Relaxed surfaces of Ba2NaBrO6 (Fm-3m)

Miller indices refer to the conventional cell with roughly a = 8.2 Å. A slab's termination, or an adsorbate's site, needn't be the most stable one. Unless it was free, the lattice is the bulk crystal's, which may come from another functional.

A (331) slab (24 Ba, 12 Br, 12 Na and 72 O atoms), relaxed in r2SCAN:
120
Lattice="11.5823 0 0 2.8956 12.6216 0 0 0 27.0734" pbc="T T F"
Na 5.788 4.198 8.011
O 5.791 1.958 8.163
O 11.585 1.769 8.328
O 6.531 8.19 8.341
O 10.837 8.273 8.312
O 12.315 8.303 8.324
Ba 2.725 2.367 8.45
Ba 8.859 2.359 8.45
O 5.052 8.224 8.362
Br 5.786 0.135 8.737
Na 8.69 8.16 8.771
Br 2.902 12.596 8.821
Na 2.888 8.353 8.907
O 8.675 11.013 9.247
O 2.908 10.847 9.33
Ba 5.828 10.377 9.418
Ba 11.542 10.405 9.43
O 1.616 4.419 9.521
O 4.17 4.394 9.465
O 7.413 4.39 9.457
O 9.967 4.417 9.513
O 4.394 0.456 9.712
O 7.179 0.452 9.715
O 1.415 0.278 9.792
O 10.188 0.279 9.806
Ba 11.59 6.631 10.162
Ba 5.784 6.704 10.336
O 2.912 6.443 10.405
O 8.67 6.44 10.392
Br 2.895 4.719 10.718
Br 8.687 4.717 10.71
O 2.894 2.888 11.055
O 8.688 2.888 11.051
Ba 5.791 2.752 11.162
Ba 11.582 2.79 11.172
O 4.531 9.017 11.476
O 7.066 9.017 11.476
O 10.307 9.013 11.469
O 12.843 9.013 11.467
Na 2.9 0.661 11.617
Na 8.682 0.662 11.614
O 1.649 4.92 11.996
O 4.182 4.9 11.96
O 7.401 4.901 11.952
O 9.933 4.923 11.987
O 5.8 11.072 12.237
O 11.573 11.072 12.236
Ba 2.893 11.177 12.155
Ba 8.689 11.189 12.167
Br 5.796 9.313 12.696
Br 11.578 9.302 12.681
O 1.258 0.997 13.137
O 4.531 0.998 13.144
O 7.06 1 13.142
O 10.314 0.998 13.137
Ba 2.881 7.318 13.066
Ba 8.701 7.317 13.061
O 5.796 7.568 13.125
O 11.578 7.569 13.121
Na 11.58 5.326 13.522
Na 5.794 5.302 13.552
O 11.577 3.061 13.949
O 4.533 9.632 13.936
O 7.059 9.631 13.936
O 10.314 9.629 13.931
O 12.843 9.631 13.93
O 5.795 3.06 13.952
Ba 2.91 3.311 14.008
Ba 8.673 3.312 14.013
Br 5.796 1.327 14.393
Br 11.578 1.315 14.378
O 2.886 12.178 14.837
O 8.696 12.178 14.837
Ba 5.794 12.073 14.919
Ba 11.58 12.062 14.907
O 1.609 5.729 15.113
O 4.142 5.708 15.077
O 7.44 5.706 15.086
O 9.972 5.728 15.122
Na 2.891 9.968 15.456
Na 8.691 9.967 15.46
O 1.261 1.612 15.597
O 4.531 1.615 15.606
O 7.067 1.616 15.604
O 10.307 1.612 15.597
Ba 5.791 7.838 15.901
Ba 11.582 7.876 15.912
O 2.897 7.741 16.018
O 8.685 7.741 16.022
Br 2.896 5.91 16.356
Br 8.686 5.912 16.363
Ba 11.589 3.925 16.737
O 2.879 4.185 16.669
O 8.704 4.189 16.681
Ba 5.783 3.998 16.911
O 4.377 10.351 17.282
O 7.185 10.35 17.268
O 10.194 10.177 17.358
O 12.98 10.173 17.362
Ba 5.832 0.224 17.643
O 1.622 6.235 17.608
O 4.176 6.209 17.553
O 7.407 6.212 17.56
O 9.96 6.239 17.616
Ba 11.545 0.252 17.655
O 5.779 12.403 17.744
O 11.594 12.237 17.826
Na 2.903 2.275 18.166
Na 8.683 2.468 18.303
Br 11.587 10.494 18.337
Br 5.785 10.654 18.252
Ba 3.066 8.262 18.624
Ba 8.514 8.27 18.624
O 5.058 2.326 18.749
O 0.739 2.405 18.711
O 10.843 2.439 18.733
O 5.788 8.86 18.746
O 6.536 2.356 18.761
O 11.583 8.671 18.911
Na 11.586 6.431 19.062

A (331) slab (12 Ba, 6 Br, 6 Na and 36 O atoms), relaxed in r2SCAN with the first 24 atoms held:
60
Lattice="5.7912 0 0 2.8956 12.6216 0 0 0 26.9003" pbc="T T F"
O 2.896 4.231 11.427
Ba 5.791 3.986 11.485
O 4.521 10.337 11.658
O 7.061 10.337 11.658
Na 2.896 1.993 11.954
O 1.626 6.27 12.251
O 4.165 6.27 12.251
Ba 0 0 12.424
O 5.791 12.377 12.482
Br 5.791 10.629 12.894
O 5.791 8.881 13.306
Ba 2.896 8.636 13.364
O 1.27 2.366 13.537
O 4.521 2.366 13.537
Na 5.791 6.643 13.833
O 4.521 10.92 14.13
O 7.061 10.92 14.13
Ba 2.896 4.65 14.303
O 5.791 4.405 14.361
Br 5.791 2.657 14.773
Ba 2.896 0.664 15.242
O 5.791 0.909 15.185
O 1.626 7.016 15.416
O 4.165 7.016 15.416
O 1.294 1.125 8.053
O 4.497 1.125 8.053
Na 5.791 5.294 8.33
O 5.114 9.574 8.611
O 6.469 9.574 8.611
Ba 2.896 3.172 8.807
O 5.791 3.179 8.851
Br 5.791 1.361 9.166
Ba 5.791 12.089 9.5
Na 2.896 9.939 9.699
O 2.896 12.254 9.695
O 1.615 5.692 9.779
O 4.176 5.692 9.779
O 1.271 1.689 10.499
O 4.52 1.689 10.499
Ba 5.791 7.926 10.628
O 2.896 7.753 10.658
Br 2.896 6.003 10.973
Na 2.896 11.236 15.599
Ba 5.791 9.191 16.128
O 1.3 2.948 16.162
O 4.491 2.948 16.162
O 2.896 9.128 16.366
Br 2.896 7.24 16.721
Ba 5.791 5.469 16.941
O 2.896 5.474 17.063
Na 2.896 3.34 17.578
O 4.402 11.704 17.622
O 7.18 11.704 17.622
Ba 5.791 1.377 17.792
O 4.21 7.542 17.931
O 7.372 7.542 17.931
O 2.896 1.169 18.24
Br 5.791 11.919 18.656
Ba 2.896 9.535 18.911
O 5.791 10.194 19.092

A (311) slab (20 Ba, 10 Br, 10 Na and 60 O atoms), relaxed in r2SCAN with the first 32 atoms held:
100
Lattice="10.0306 0 0 3.3435 11.0892 0 0 0 28.2227" pbc="T T F"
Br 1.672 2.52 12.297
Br 3.344 8.065 12.297
O 2.405 0.973 12.839
O 3.138 3.405 12.839
O 4.077 6.517 12.839
O 4.81 8.949 12.839
Ba 8.359 3.528 12.915
Ba 10.031 9.073 12.915
O 7.42 0.787 13.142
O 9.092 6.332 13.142
Na 5.015 4.537 13.532
Na 6.687 10.081 13.532
O 0.939 2.741 13.922
O 2.61 8.286 13.922
Ba 0 0 14.149
Ba 1.672 5.545 14.149
O 5.221 0.124 14.225
O 5.954 2.556 14.225
O 6.892 5.668 14.225
O 7.626 8.1 14.225
Br 6.687 1.008 14.767
Br 8.359 6.553 14.767
O 8.153 1.892 15.308
O 9.092 5.005 15.308
O 9.825 7.437 15.308
O 10.764 10.55 15.308
Ba 3.344 2.016 15.384
Ba 5.015 7.561 15.384
O 4.077 4.82 15.612
O 5.748 10.364 15.612
Na 10.031 3.024 16.001
Na 11.702 8.569 16.001
O 9.228 9.422 8.248
Ba 6.882 0.985 8.254
O 7.503 3.756 8.266
O 2.013 4.63 8.295
O 9.814 0.854 8.402
Na 7.811 6.713 8.555
Na 3.407 2.168 8.656
O 11.308 5.646 8.968
O 12.557 10.783 8.955
O 4.367 0.143 9.286
O 5.291 3.04 9.327
Ba 9.985 3.285 9.295
O 5.967 5.528 9.342
Ba 11.563 8.441 9.33
O 6.928 8.768 9.266
Br 6.716 4.025 9.813
Br 8.368 9.61 9.775
O 7.503 2.451 10.43
O 8.177 4.944 10.417
O 9.096 8.017 10.372
Ba 5.028 10.536 10.368
O 9.873 10.469 10.44
Ba 3.495 5.065 10.466
O 2.401 2.297 10.657
O 4.046 7.856 10.671
Na 8.421 0.485 11.11
Na 10.027 6.045 11.077
O 7.623 9.833 11.435
O 5.989 4.2 11.484
Ba 6.687 7.079 11.624
Ba 5.037 1.501 11.682
O 10.245 1.637 11.753
O 10.974 4.072 11.774
O 11.892 7.174 11.771
O 12.63 9.607 11.772
O 5.96 1.224 16.397
O 7.634 6.789 16.393
Ba 6.647 4.074 16.61
Ba 8.311 9.633 16.554
O 1.86 4.117 16.657
O 2.571 6.583 16.692
O 0.858 1.035 16.8
O 3.507 9.608 16.782
Br 3.334 4.992 17.251
Br 4.954 10.555 17.315
O 4.05 3.445 17.731
O 4.763 5.933 17.77
Ba 10.031 6.044 17.81
Ba 8.384 0.536 17.915
O 3.203 0.476 17.964
O 5.85 8.857 17.964
O 9.368 3.439 18.127
O 10.806 9.026 18.155
Na 5.158 1.594 18.467
Na 6.73 6.839 18.461
O 2.542 5.205 18.822
Ba 3.316 7.86 18.934
Ba 1.67 2.51 18.97
O 7.758 5.057 19.005
O 4.252 10.71 19.033
O 7.007 2.605 19.092
O 9.082 10.602 19.222
O 8.549 8.109 19.421
Br 8.381 3.458 19.619
Br 10.017 8.953 19.714
Ba 6.743 10.067 19.997
O 9.303 1.981 20.105
O 10.939 7.522 20.123

A (111) slab (12 Ba, 6 Br, 6 Na and 36 O atoms), relaxed in r2SCAN:
60
Lattice="5.7912 0 0 0 10.0306 0 0 0 29.9854" pbc="T T F"
Na 0 3.341 8.097
O 0 1.508 9.235
O 1.61 4.255 9.174
O 4.181 4.255 9.174
O 2.896 6.474 9.209
Ba 0 6.8 9.22
Ba 2.896 1.559 9.283
O 1.278 9.311 9.271
O 4.513 9.311 9.271
Br 0 0.006 10.237
Br 2.896 5.013 10.169
O 2.896 3.529 11.241
O 1.271 0.761 11.315
O 4.521 0.761 11.315
O 1.61 5.732 11.257
O 4.181 5.732 11.257
O 0 8.567 11.327
Ba 2.896 8.338 11.414
Ba 0 3.359 11.47
Na 2.896 1.674 12.679
Na 0 6.684 12.655
Ba 2.896 5.023 13.779
Ba 0 10.023 13.798
O 1.27 2.615 13.957
O 4.521 2.615 13.957
O 0 4.812 13.959
O 1.626 7.623 13.956
O 4.165 7.623 13.956
O 2.896 9.823 13.957
Br 0 3.344 14.993
Br 2.896 8.359 14.993
O 0 1.875 16.027
O 1.27 4.073 16.028
O 4.521 4.073 16.028
O 2.896 6.895 16.029
O 1.626 9.095 16.029
O 4.165 9.095 16.029
Ba 2.896 1.664 16.206
Ba 0 6.694 16.187
Na 0 0.003 17.331
Na 2.896 5.013 17.307
Ba 0 3.328 18.516
Ba 2.896 8.38 18.572
O 1.61 0.955 18.728
O 4.181 0.955 18.728
O 2.896 3.158 18.744
O 1.271 5.926 18.67
O 4.521 5.926 18.67
O 0 8.151 18.658
Br 0 6.682 19.748
Br 2.896 1.674 19.817
Ba 2.896 5.128 20.702
O 1.278 7.407 20.714
O 4.513 7.407 20.714
O 2.896 0.213 20.776
O 1.61 2.432 20.811
O 4.181 2.432 20.811
O 0 5.179 20.75
Ba 0 9.918 20.765
Na 0 3.347 21.889

A (210) slab (12 Ba, 6 Br, 6 Na and 36 O atoms), relaxed in r2SCAN with the first 25 atoms held:
60
Lattice="8.1899 0 0 -4.095 9.1566 0 0 0 26.5629" pbc="T T F"
O 4.095 8.353 11.338
Na 0 3.663 11.563
O 2.299 3.663 11.563
Br 4.095 3.663 11.563
O 5.891 3.663 11.563
O 0 8.128 11.788
O 4.095 5.269 12.366
Ba 2.047 0.916 12.478
Ba 6.142 0.916 12.478
O 0 5.719 12.591
O 4.095 2.86 13.169
O -1.796 7.325 13.394
Br 0 7.325 13.394
O 1.796 7.325 13.394
Na 4.095 7.325 13.394
O 0 2.634 13.619
O 0 8.932 14.197
Ba -2.047 4.578 14.31
Ba 2.047 4.578 14.31
O 0 0.225 14.422
O 0 6.522 15
Br 0 1.831 15.225
O 1.796 1.831 15.225
Na 4.095 1.831 15.225
O 6.394 1.831 15.225
Na 4.095 5.914 7.674
O -1.851 5.237 7.949
O 1.851 5.237 7.949
Br 0 5.45 7.968
O 0 0.988 8.231
O 0 6.958 8.732
Ba 2.009 2.694 8.986
Ba 6.181 2.694 8.986
O 4.095 7.645 8.96
O 0 4.402 9.388
Br 0 0.049 9.708
Na 0 8.996 9.716
O 1.816 0.085 9.805
O 6.374 0.085 9.805
O 4.095 4.441 9.942
O 0 1.666 10.639
Ba -2.129 6.469 10.597
Ba 2.129 6.469 10.597
O 4.095 2.028 10.722
O 4.095 6.208 15.422
O 0 3.462 16.079
O 4.095 3.78 16.181
Ba -2.087 8.215 16.194
Ba 2.087 8.215 16.194
O 0 1.054 16.861
O -2.26 5.364 17.002
O 2.26 5.364 17.002
Na 0 5.651 17.043
Br 4.095 5.452 17.093
O 4.095 0.934 17.305
Ba 2.173 2.763 17.753
Ba 6.017 2.763 17.753
O 4.095 7 17.803
O 0 8.667 17.753
O 4.095 4.493 18.572
